Relaxed point defects in BaNb2O4 (Cmm2)

Each is one defect in a periodic cell, named by the atoms that it adds and removes. Nearby atoms may have rearranged, and its site needn't be the most stable one. Unless it was free, the lattice is the bulk crystal's, which may come from another functional.

One interstitial H atom (Ba24HNb48O96, charge +1), relaxed in r2SCAN:
169
Lattice="0 13.2547 0 -8.8581 6.6274 10.2392 8.8581 6.6274 10.2392" pbc="T T T"
O 0 2.042 0.045
O 0 4.63 0.084
O 0 8.62 0.102
O 0 11.214 0.054
Ba 0 13.237 1.543
Nb 0.001 3.351 1.708
Nb 0.001 9.906 1.781
O -1.475 1.99 2.619
O 1.474 1.99 2.619
O -1.523 4.64 2.617
O 1.522 4.641 2.617
O -1.503 8.616 2.633
O 1.502 8.615 2.633
O -1.452 11.265 2.633
O 1.452 11.265 2.633
H 0 3.37 3.482
Ba 0 6.644 3.642
Ba -2.967 13.232 3.64
Ba 2.966 13.232 3.64
Nb -1.475 9.94 4.345
Nb 1.477 9.941 4.345
Nb -1.534 3.318 4.379
Nb 1.535 3.317 4.379
O -2.966 4.582 5.18
O 0 4.649 5.249
O 2.966 4.582 5.18
O 0 8.619 5.221
O -2.952 8.668 5.174
O 2.951 8.668 5.174
O -0.001 11.213 5.173
O -2.952 11.261 5.221
O 2.953 11.261 5.221
O -2.958 15.252 5.222
O 0 15.305 5.197
O 2.959 15.252 5.222
Ba -2.951 6.639 6.667
Ba 2.951 6.639 6.667
Ba 0 13.243 6.668
Nb -5.901 9.907 6.894
Nb 0.001 9.906 6.898
Nb 5.902 9.907 6.894
Nb -2.95 9.975 6.898
Nb 2.951 9.974 6.898
Nb -2.962 16.536 6.913
Nb 2.963 16.536 6.913
Nb -5.909 16.6 6.901
Nb 0.001 16.605 6.912
Nb 5.91 16.6 6.901
O -4.403 8.618 7.752
O -1.501 8.617 7.753
O 1.5 8.617 7.753
O 4.403 8.618 7.752
O -4.452 11.263 7.752
O -1.452 11.263 7.752
O 1.451 11.263 7.752
O 4.451 11.263 7.752
O -4.455 15.246 7.756
O -1.452 15.25 7.755
O 4.454 15.246 7.756
O 1.451 15.25 7.755
O -4.407 17.89 7.756
O -1.5 17.888 7.756
O 1.499 17.888 7.756
O 4.406 17.889 7.756
Ba -5.906 6.622 8.766
Ba 0 6.632 8.774
Ba 5.906 6.622 8.766
Ba -2.953 13.252 8.772
Ba 2.953 13.252 8.772
Nb -7.373 9.94 9.448
Nb 7.374 9.941 9.448
Nb -4.423 9.94 9.46
Nb -1.474 9.941 9.462
Nb 1.475 9.941 9.462
Nb 4.424 9.939 9.46
Nb -7.382 16.57 9.465
Nb -4.431 16.568 9.47
Nb -1.477 16.568 9.471
Nb 1.478 16.568 9.471
Nb 4.432 16.568 9.47
Nb 7.383 16.569 9.465
O -5.903 8.624 10.34
O 0 8.622 10.339
O 5.903 8.624 10.34
O -2.951 8.669 10.29
O 2.95 8.669 10.29
O -5.902 11.209 10.291
O 0 11.213 10.29
O 5.901 11.209 10.292
O -2.951 11.26 10.339
O 2.951 11.26 10.339
O -2.954 15.248 10.343
O 2.954 15.248 10.343
O -5.907 15.299 10.293
O 0 15.297 10.295
O 5.907 15.299 10.292
O -2.953 17.838 10.293
O 2.953 17.838 10.294
O -5.906 17.89 10.343
O 0 17.888 10.342
O 5.907 17.89 10.342
Ba -5.886 13.266 11.769
Ba 0 13.255 11.775
Ba 5.886 13.266 11.769
Ba -2.942 19.88 11.771
Ba 2.942 19.88 11.771
Nb -5.893 9.908 12.011
Nb 0.001 9.908 12.016
Nb 5.894 9.908 12.011
Nb -2.946 9.973 12.015
Nb 2.947 9.973 12.015
Nb -2.952 16.535 12.021
Nb 2.953 16.535 12.021
Nb -5.905 16.601 12.02
Nb 0.001 16.601 12.021
Nb 5.906 16.602 12.02
O -4.404 8.62 12.868
O -1.499 8.619 12.871
O 1.499 8.619 12.871
O 4.403 8.621 12.868
O -4.449 11.259 12.87
O -1.451 11.262 12.87
O 1.451 11.261 12.87
O 4.448 11.259 12.869
O -4.452 15.246 12.874
O -1.452 15.246 12.874
O 1.451 15.247 12.874
O 4.452 15.246 12.874
O -4.403 17.891 12.872
O -1.5 17.89 12.873
O 1.5 17.89 12.873
O 4.403 17.89 12.872
Ba -2.945 13.259 13.889
Ba 2.945 13.259 13.889
Ba 0 19.88 13.889
Nb -4.411 9.939 14.583
Nb -1.471 9.94 14.583
Nb 1.472 9.94 14.583
Nb 4.412 9.939 14.583
Nb -4.429 16.567 14.584
Nb -1.476 16.569 14.584
Nb 1.477 16.569 14.584
Nb 4.43 16.567 14.584
O 0 11.211 15.411
O 0 15.297 15.412
O -2.955 17.84 15.411
O 2.954 17.84 15.411
O -2.949 21.923 15.411
O 2.948 21.923 15.411
O -2.949 11.258 15.459
O 2.949 11.258 15.459
O -2.953 15.248 15.46
O 2.953 15.248 15.46
O 0 17.888 15.461
O 0 21.876 15.461
Ba 0 13.253 16.893
Ba -2.953 19.88 16.896
Ba 2.954 19.88 16.896
Nb 0.001 16.6 17.133
Nb 0.001 23.163 17.139
O -1.455 15.245 17.989
O 1.454 15.245 17.989
O -1.503 17.889 17.988
O 1.502 17.889 17.989
O -1.501 21.874 17.993
O 1.5 21.873 17.993
O -1.452 24.517 17.992
O 1.452 24.517 17.992
Ba 0 19.897 18.996

One interstitial H atom (Ba24HNb48O96, charge -1), relaxed in r2SCAN:
169
Lattice="0 13.2547 0 -8.8581 6.6274 10.2392 8.8581 6.6274 10.2392" pbc="T T T"
O -0.007 2.03 0.043
O -0.007 11.224 0.043
O 0.005 4.623 0.106
O 0.005 8.631 0.106
Ba -0.029 13.255 1.525
Nb 0.002 3.324 1.78
Nb 0.002 9.931 1.78
O -1.461 1.981 2.637
O 1.442 1.953 2.624
O -1.478 4.63 2.642
O 1.504 4.569 2.624
O -1.478 8.625 2.643
O 1.504 8.684 2.625
O -1.461 11.273 2.636
O 1.442 11.301 2.623
Ba 2.953 13.254 3.617
Ba 0.176 6.627 3.665
Ba -2.957 13.255 3.658
H 2.984 6.625 3.981
Nb -1.471 3.309 4.347
Nb 1.479 3.262 4.348
Nb -1.472 9.946 4.347
Nb 1.478 9.992 4.349
O 2.952 4.459 5.211
O -2.948 4.584 5.176
O 0.019 4.61 5.221
O 0.018 8.645 5.222
O -2.949 8.67 5.176
O 2.951 8.795 5.213
O -0.015 11.238 5.177
O -2.955 11.264 5.226
O 2.954 11.325 5.242
O -2.955 15.247 5.226
O 2.954 15.183 5.242
O -0.016 15.271 5.177
Ba 2.96 6.627 6.456
Ba -2.921 6.628 6.655
Ba -0.002 13.255 6.679
Nb -5.904 9.906 6.899
Nb 0.004 9.925 6.904
Nb 5.904 9.924 6.904
Nb -2.949 9.973 6.902
Nb 2.954 10.021 6.914
Nb -2.949 16.536 6.903
Nb 2.954 16.488 6.913
Nb -5.904 16.604 6.9
Nb 0.004 16.584 6.904
Nb 5.905 16.585 6.904
O -4.4 8.611 7.745
O 1.513 8.639 7.744
O 4.395 8.639 7.744
O -4.4 17.898 7.746
O 1.513 17.87 7.743
O 4.395 17.87 7.744
O -1.488 8.617 7.753
O -4.454 11.263 7.756
O -1.458 11.269 7.762
O 1.444 11.287 7.775
O 4.463 11.286 7.775
O -4.454 15.247 7.758
O -1.458 15.24 7.763
O 1.444 15.222 7.776
O 4.463 15.222 7.776
O -1.488 17.892 7.752
Ba -5.905 6.627 8.738
Ba 0.06 6.627 8.741
Ba 5.849 6.627 8.745
Ba -2.961 13.255 8.788
Ba 2.954 13.255 8.798
Nb -7.381 9.927 9.464
Nb -4.426 9.927 9.463
Nb -1.47 9.938 9.467
Nb 1.479 9.948 9.471
Nb 4.43 9.947 9.472
Nb 7.379 9.938 9.467
Nb -7.381 16.583 9.464
Nb -4.426 16.582 9.464
Nb -1.47 16.572 9.467
Nb 1.479 16.562 9.471
Nb 4.43 16.562 9.471
Nb 7.379 16.571 9.468
O -5.905 8.595 10.329
O 0.008 8.616 10.341
O 5.901 8.616 10.342
O -2.944 8.658 10.282
O 2.954 8.673 10.3
O -5.904 11.181 10.3
O -0.002 11.219 10.305
O 5.91 11.219 10.305
O -2.955 11.251 10.345
O -5.904 15.327 10.301
O -2.955 15.259 10.346
O -0.003 15.291 10.305
O 5.909 15.291 10.305
O 2.954 17.837 10.299
O -5.904 17.914 10.33
O -2.944 17.851 10.282
O 0.008 17.894 10.34
O 5.901 17.893 10.342
O 2.954 11.263 10.357
O 2.954 15.247 10.358
Ba -5.898 13.255 11.787
Ba -0.058 13.256 11.826
Ba 5.965 13.255 11.826
Ba -2.921 19.883 11.763
Ba 2.954 19.883 11.776
Nb -5.904 9.869 12.015
Nb -2.951 9.95 12.019
Nb -0.001 9.907 12.023
Nb 5.91 9.908 12.023
Nb 2.955 9.976 12.027
Nb 2.954 16.534 12.027
Nb -5.903 16.64 12.016
Nb -2.951 16.56 12.019
Nb -0.001 16.603 12.023
Nb 5.909 16.601 12.023
O -4.394 8.579 12.862
O -1.489 8.608 12.876
O 1.503 8.617 12.878
O 4.405 8.617 12.878
O -4.453 11.194 12.863
O -1.472 11.255 12.88
O 1.448 11.267 12.878
O 4.459 11.268 12.878
O 1.448 15.243 12.878
O 4.459 15.242 12.879
O -4.453 15.315 12.864
O -1.472 15.255 12.881
O -4.393 17.929 12.863
O -1.49 17.902 12.875
O 1.502 17.893 12.877
O 4.405 17.893 12.877
Ba -3.123 13.255 13.904
Ba 2.953 13.255 13.874
Ba 0.006 19.882 13.898
Nb -4.428 9.89 14.588
Nb -1.477 9.935 14.586
Nb 1.477 9.942 14.588
Nb 4.432 9.942 14.588
Nb -4.428 16.618 14.589
Nb -1.477 16.575 14.586
Nb 1.476 16.568 14.588
Nb 4.432 16.568 14.588
O -0.003 11.212 15.416
O -0.003 15.298 15.416
O 2.954 17.842 15.415
O -2.936 17.865 15.417
O -2.936 21.899 15.417
O 2.953 21.923 15.415
O -2.968 11.237 15.46
O 2.954 11.266 15.461
O 2.954 15.244 15.461
O -2.968 15.272 15.461
O 0.005 17.891 15.466
O 0.005 21.874 15.466
Ba -0.03 13.255 16.894
Ba -2.95 19.882 16.919
Ba 2.954 19.883 16.901
Nb -0.001 16.601 17.142
Nb -0.001 23.163 17.142
O -1.463 15.244 17.992
O 1.449 15.238 17.985
O -1.493 17.896 18.001
O 1.503 17.89 17.996
O -1.493 21.868 18.002
O 1.503 21.874 17.997
O -1.463 24.519 17.992
O 1.449 24.525 17.985
Ba 0.01 19.882 19.028
